Relaxed crystal structures

LuYCo10 (P6/mmm), relaxed in PBE:
{"group": "P6/mmm", "cell": {"a": 4.892, "c": 7.903}, "sites": [["Y", "1a", 0, 0, 0], ["Lu", "1b", 0, 0, 0.5], ["Co", "2c", "1/3", "2/3", 0], ["Co", "6i", 0.5, 0, 0.2511], ["Co", "2d", "1/3", "2/3", 0.5]]}
